Relaxed surfaces of MoP (P-6m2)

Miller indices refer to the conventional cell with roughly a = 3.2 Å, c = 3.2 Å. A slab's termination, or an adsorbate's site, needn't be the most stable one. Unless it was free, the lattice is the bulk crystal's, which may come from another functional.

A (10-11) slab (4 Mo and 4 P atoms), relaxed in r2SCAN with the first 4 atoms held:
8
Lattice="3.2347 0 0 1.6173 4.2393 0 0 0 21.2382" pbc="T T F"
P 1.617 4.221 5.996
Mo 1.617 1.741 6.515
P 3.235 2.428 8.143
Mo 0 0 8.493
P 1.617 0.586 10.244
Mo 3.235 2.381 10.605
Mo 1.617 0.606 12.537
P 1.617 3.04 12.576

A (10-11) slab with H added as an adsorbate (1 H, 12 Mo and 12 P atoms), relaxed in r2SCAN with the first 12 atoms held:
25
Lattice="4.852 4.2393 0 -4.852 4.2393 0 0 0 21.2382" pbc="T T F"
P -1.617 4.221 5.996
P 1.617 4.221 5.996
P 0 8.461 5.996
Mo -1.617 1.741 6.515
Mo 1.617 1.741 6.515
Mo 0 5.98 6.515
P 0 2.428 8.143
P -1.617 6.667 8.143
P 1.617 6.667 8.143
Mo 0 0 8.493
Mo -1.617 4.239 8.493
Mo 1.617 4.239 8.493
P 0 4.844 10.237
P -3.244 4.832 10.25
P 3.244 4.832 10.25
Mo 0 2.382 10.592
Mo -1.633 6.624 10.608
Mo 1.633 6.624 10.608
Mo 0 4.821 12.526
P 0 7.217 12.529
P -1.617 3.049 12.611
P 1.618 3.049 12.612
Mo -3.281 4.854 12.55
Mo 3.281 4.854 12.55
H 0 1.185 13.429

A (10-11) slab with H added as an adsorbate (1 H, 12 Mo and 12 P atoms), relaxed in r2SCAN with the first 12 atoms held:
25
Lattice="4.852 4.2393 0 -4.852 4.2393 0 0 0 21.2382" pbc="T T F"
P -1.617 3.05 6.172
P 1.617 3.05 6.172
Mo -3.235 4.854 6.203
Mo 0 4.854 6.203
Mo 3.235 4.854 6.203
P 0 7.289 6.172
Mo 0 2.388 8.143
Mo -1.617 6.628 8.143
Mo 1.617 6.628 8.143
P -3.235 4.816 8.493
P 0 4.816 8.493
P 3.235 4.816 8.493
Mo -0.003 0.002 10.263
Mo -1.615 4.241 10.263
Mo 1.617 4.223 10.265
P -0.017 2.426 10.589
P -1.6 6.665 10.589
P 1.617 6.657 10.579
Mo -1.637 1.724 12.226
Mo 1.617 1.725 12.239
Mo 0.02 5.963 12.226
P -1.615 4.21 12.738
P 1.617 4.204 12.737
P -0.002 8.449 12.738
H 1.617 1.764 13.945

A (10-11) slab with N added as an adsorbate (12 Mo, 1 N and 12 P atoms), relaxed in r2SCAN with the first 12 atoms held:
25
Lattice="4.852 4.2393 0 -4.852 4.2393 0 0 0 21.2382" pbc="T T F"
P -1.617 4.221 5.996
P 1.617 4.221 5.996
P 0 8.461 5.996
Mo -1.617 1.741 6.515
Mo 1.617 1.741 6.515
Mo 0 5.98 6.515
P 0 2.428 8.143
P -1.617 6.667 8.143
P 1.617 6.667 8.143
Mo 0 0 8.493
Mo -1.617 4.239 8.493
Mo 1.617 4.239 8.493
P 0.001 4.851 10.236
P 3.234 4.851 10.236
P -3.235 4.821 10.25
Mo -0.002 2.394 10.63
Mo -1.616 6.633 10.63
Mo 1.617 6.623 10.578
Mo -3.235 4.78 12.55
P 1.617 2.888 12.619
P -1.636 2.966 12.596
Mo -0.084 4.776 12.558
Mo 3.318 4.776 12.558
P 0.018 7.205 12.596
N 1.617 4.442 13.499

A (10-11) slab with N added as an adsorbate (12 Mo, 1 N and 12 P atoms), relaxed in r2SCAN with the first 12 atoms held:
25
Lattice="4.852 4.2393 0 -4.852 4.2393 0 0 0 21.2382" pbc="T T F"
P -1.617 4.221 5.996
P 1.617 4.221 5.996
P 0 8.461 5.996
Mo -1.617 1.741 6.515
Mo 1.617 1.741 6.515
Mo 0 5.98 6.515
P 0 2.428 8.143
P -1.617 6.667 8.143
P 1.617 6.667 8.143
Mo 0 0 8.493
Mo -1.617 4.239 8.493
Mo 1.617 4.239 8.493
P -3.256 4.824 10.246
P 0 4.809 10.24
P 3.256 4.824 10.246
Mo 0 2.37 10.6
Mo -1.646 6.626 10.612
Mo 1.646 6.626 10.612
P 0 7.106 12.353
P -1.646 3.078 12.549
P 1.646 3.077 12.549
Mo 0 4.777 12.542
Mo -3.373 4.863 12.659
Mo 3.373 4.863 12.659
N 0 0.881 13.8

A (10-11) slab (12 Mo and 12 P atoms), relaxed in HSE06+D4 with the first 12 atoms held:
24
Lattice="4.852 4.2393 0 -4.852 4.2393 0 0 0 21.2382" pbc="T T F"
P -1.617 4.221 5.996
P 1.617 4.221 5.996
P 0 8.461 5.996
Mo -1.617 1.741 6.515
Mo 1.617 1.741 6.515
Mo 0 5.98 6.515
P 0 2.428 8.143
P -1.617 6.667 8.143
P 1.617 6.667 8.143
Mo 0 0 8.493
Mo -1.617 4.239 8.493
Mo 1.617 4.239 8.493
P -3.235 4.836 10.195
P 0 4.836 10.195
P 3.235 4.836 10.195
Mo 0 2.399 10.553
Mo -1.617 6.639 10.553
Mo 1.617 6.639 10.553
P -1.617 3.102 12.418
P 1.617 3.102 12.418
P 0 7.342 12.418
Mo -3.235 4.886 12.472
Mo 0 4.886 12.472
Mo 3.235 4.886 12.472

A (10-11) slab with H added as an adsorbate (1 H, 12 Mo and 12 P atoms), relaxed in HSE06+D4 with the first 12 atoms held:
25
Lattice="4.852 4.2393 0 -4.852 4.2393 0 0 0 21.2382" pbc="T T F"
P -1.617 4.221 5.996
P 1.617 4.221 5.996
P 0 8.461 5.996
Mo -1.617 1.741 6.515
Mo 1.617 1.741 6.515
Mo 0 5.98 6.515
P 0 2.428 8.143
P -1.617 6.667 8.143
P 1.617 6.667 8.143
Mo 0 0 8.493
Mo -1.617 4.239 8.493
Mo 1.617 4.239 8.493
P -3.245 4.848 10.204
P 3.245 4.848 10.204
P 0 4.871 10.188
Mo 0 2.398 10.541
Mo -1.638 6.639 10.554
Mo 1.638 6.639 10.554
P 0 7.26 12.416
P -1.606 3.075 12.513
P 1.606 3.075 12.513
Mo 0 4.848 12.452
Mo -3.266 4.882 12.48
Mo 3.266 4.882 12.48
H 0 1.239 13.298

A (10-11) slab with N added as an adsorbate (12 Mo, 1 N and 12 P atoms), relaxed in HSE06+D4 with the first 12 atoms held:
25
Lattice="4.852 4.2393 0 -4.852 4.2393 0 0 0 21.2382" pbc="T T F"
P -1.617 4.221 5.996
P 1.617 4.221 5.996
P 0 8.461 5.996
Mo -1.617 1.741 6.515
Mo 1.617 1.741 6.515
Mo 0 5.98 6.515
P 0 2.428 8.143
P -1.617 6.667 8.143
P 1.617 6.667 8.143
Mo 0 0 8.493
Mo -1.617 4.239 8.493
Mo 1.617 4.239 8.493
P -3.235 4.846 10.197
P 0.003 4.881 10.183
P 3.232 4.881 10.183
Mo 1.617 6.649 10.527
Mo -0.003 2.415 10.575
Mo -1.614 6.654 10.575
P 1.617 2.927 12.513
P -1.626 3.008 12.494
Mo -3.235 4.816 12.473
Mo -0.079 4.813 12.479
Mo 3.314 4.813 12.479
P 0.009 7.248 12.494
N 1.617 4.492 13.393

A (10-11) slab with N added as an adsorbate (12 Mo, 1 N and 12 P atoms), relaxed in HSE06+D4 with the first 12 atoms held:
25
Lattice="4.852 4.2393 0 -4.852 4.2393 0 0 0 21.2382" pbc="T T F"
P -1.617 4.221 5.996
P 1.617 4.221 5.996
P 0 8.461 5.996
Mo -1.617 1.741 6.515
Mo 1.617 1.741 6.515
Mo 0 5.98 6.515
P 0 2.428 8.143
P -1.617 6.667 8.143
P 1.617 6.667 8.143
Mo 0 0 8.493
Mo -1.617 4.239 8.493
Mo 1.617 4.239 8.493
P -3.257 4.844 10.19
P 0 4.84 10.195
P 3.257 4.844 10.19
Mo 0 2.389 10.547
Mo -1.65 6.646 10.562
Mo 1.65 6.646 10.562
P 0 7.148 12.27
P -1.64 3.128 12.456
P 1.64 3.128 12.456
Mo 0 4.817 12.469
Mo -3.372 4.911 12.562
Mo 3.372 4.911 12.562
N 0 0.936 13.675
